Relaxed structures: P-62m SrAs(10-10) on F-43m ZnTe(110)

1 cell of SrAs(10-10) on 2 of ZnTe(110), with [0001] along [001]; the film is strained by +4.2% and −2.5% in the plane and −0.8% along its normal. The learned potential PET-MAD placed the film on the substrate, for up to three pairs of terminations. DFT then relaxed up to 6 Å on each side of the interface, with the rest of the substrate held and the rest of the film rigid, and the same atoms of each slab alone.

The interface (24 As, 24 Sr, 18 Te and 18 Zn atoms), relaxed in r2SCAN+rVV10:
84
Lattice="0 6.0853 0 -8.606 0 0 0 0 60.48" pbc="T T F"
Te -6.458 4.4 7.259
Te -2.155 4.4 7.259
Zn -4.308 5.62 7.987
Zn -0.005 5.62 7.987
Zn -6.456 3.059 9.52
Zn -2.153 3.059 9.52
Te -4.306 1.528 9.624
Te -0.003 1.528 9.624
Te -6.454 4.547 11.728
Te -2.151 4.547 11.728
Zn -4.302 6.075 11.771
Zn 0.001 6.075 11.771
Te -4.303 1.521 13.894
Te 0 1.521 13.894
Zn -6.455 3.043 13.894
Zn -2.151 3.043 13.894
Zn -4.303 0 16.046
Zn 0 0 16.046
Te -6.455 4.564 16.046
Te -2.151 4.564 16.046
Te -4.303 1.521 18.197
Te 0 1.521 18.197
Zn -6.455 3.043 18.197
Zn -2.151 3.043 18.197
Te -6.466 4.596 20.292
Zn -4.249 6.048 20.307
Zn -0.026 0.046 20.402
Te -2.11 4.532 20.389
Zn -6.514 2.887 22.277
Te -4.211 1.604 22.381
Te -0.028 1.431 22.669
Zn -2.036 3.147 22.662
Zn -4.243 5.615 23.858
Te -6.385 4.358 24.389
Te -2.137 4.584 24.954
Zn -8.306 6.078 25.01
As -7.913 0.672 27.306
Sr -2.116 1.94 27.28
Sr -5.406 4.825 27.335
As -7.996 3.146 27.582
As -3.601 0.093 29.555
As -3.602 3.641 29.606
Sr -6.27 1.853 29.728
Sr -0.646 4.927 29.661
Sr -2.22 1.877 31.88
As -7.924 0.598 32.021
As -7.889 3.15 32.017
Sr -5.121 4.917 32.155
Sr -0.819 4.919 34.254
As -3.621 0.598 34.387
As -3.587 3.149 34.389
Sr -6.524 1.875 34.526
As -7.886 0.073 36.754
Sr -1.975 1.863 36.755
As -7.908 3.663 36.754
Sr -4.89 4.913 36.756
Sr -6.523 1.877 38.982
As -3.621 0.598 39.124
As -3.586 3.15 39.119
Sr -0.818 4.917 39.257
Sr -5.122 4.919 41.357
As -7.924 0.598 41.489
As -7.89 3.149 41.491
Sr -2.22 1.875 41.628
As -3.583 0.073 43.857
Sr -6.278 1.863 43.857
As -3.605 3.663 43.856
Sr -0.587 4.913 43.859
Sr -2.22 1.877 46.085
As -7.924 0.598 46.226
As -7.889 3.15 46.222
Sr -5.121 4.917 46.36
Sr -0.819 4.919 48.459
As -3.621 0.598 48.592
As -3.587 3.149 48.594
Sr -6.524 1.875 48.731
Sr -1.943 1.867 50.877
Sr -4.871 4.912 50.94
As -7.884 0.082 51.064
As -7.88 3.655 51.069
Sr -6.282 1.866 53.105
As -3.574 0.623 53.199
As -3.572 3.112 53.188
Sr -1.188 4.911 53.294

The strained slab of P-62m SrAs(10-10) alone (24 As and 24 Sr atoms), relaxed in r2SCAN+rVV10:
48
Lattice="0 6.0853 0 -8.606 0 0 0 0 40.32" pbc="T T F"
As -7.821 0.568 7.224
As -7.82 3.089 7.218
Sr -5.447 4.872 7.17
Sr -1.895 1.831 7.382
As -3.534 0.046 9.412
As -3.533 3.618 9.413
Sr -0.489 4.873 9.495
Sr -6.233 1.829 9.553
Sr -2.168 1.837 11.733
As -7.871 0.559 11.875
As -7.837 3.11 11.87
Sr -5.068 4.877 12.008
Sr -0.766 4.879 14.108
As -3.569 0.558 14.24
As -3.534 3.109 14.242
Sr -6.471 1.835 14.379
As -7.834 0.033 16.608
Sr -1.922 1.823 16.608
As -7.856 3.623 16.607
Sr -4.838 4.873 16.61
Sr -6.471 1.837 18.836
As -3.568 0.559 18.977
As -3.534 3.11 18.973
Sr -0.765 4.877 19.111
Sr -5.069 4.879 21.21
As -7.872 0.558 21.343
As -7.838 3.109 21.345
Sr -2.168 1.835 21.482
As -3.531 0.033 23.71
Sr -6.225 1.823 23.711
As -3.553 3.623 23.71
Sr -0.535 4.873 23.712
Sr -2.168 1.837 25.938
As -7.871 0.559 26.08
As -7.837 3.11 26.075
Sr -5.068 4.877 26.213
Sr -0.766 4.879 28.313
As -3.569 0.558 28.445
As -3.534 3.109 28.447
Sr -6.471 1.835 28.584
Sr -1.891 1.827 30.73
Sr -4.819 4.873 30.793
As -7.831 0.043 30.917
As -7.828 3.615 30.922
Sr -6.23 1.826 32.959
As -3.52 3.073 33.041
As -3.522 0.583 33.052
Sr -1.135 4.871 33.148
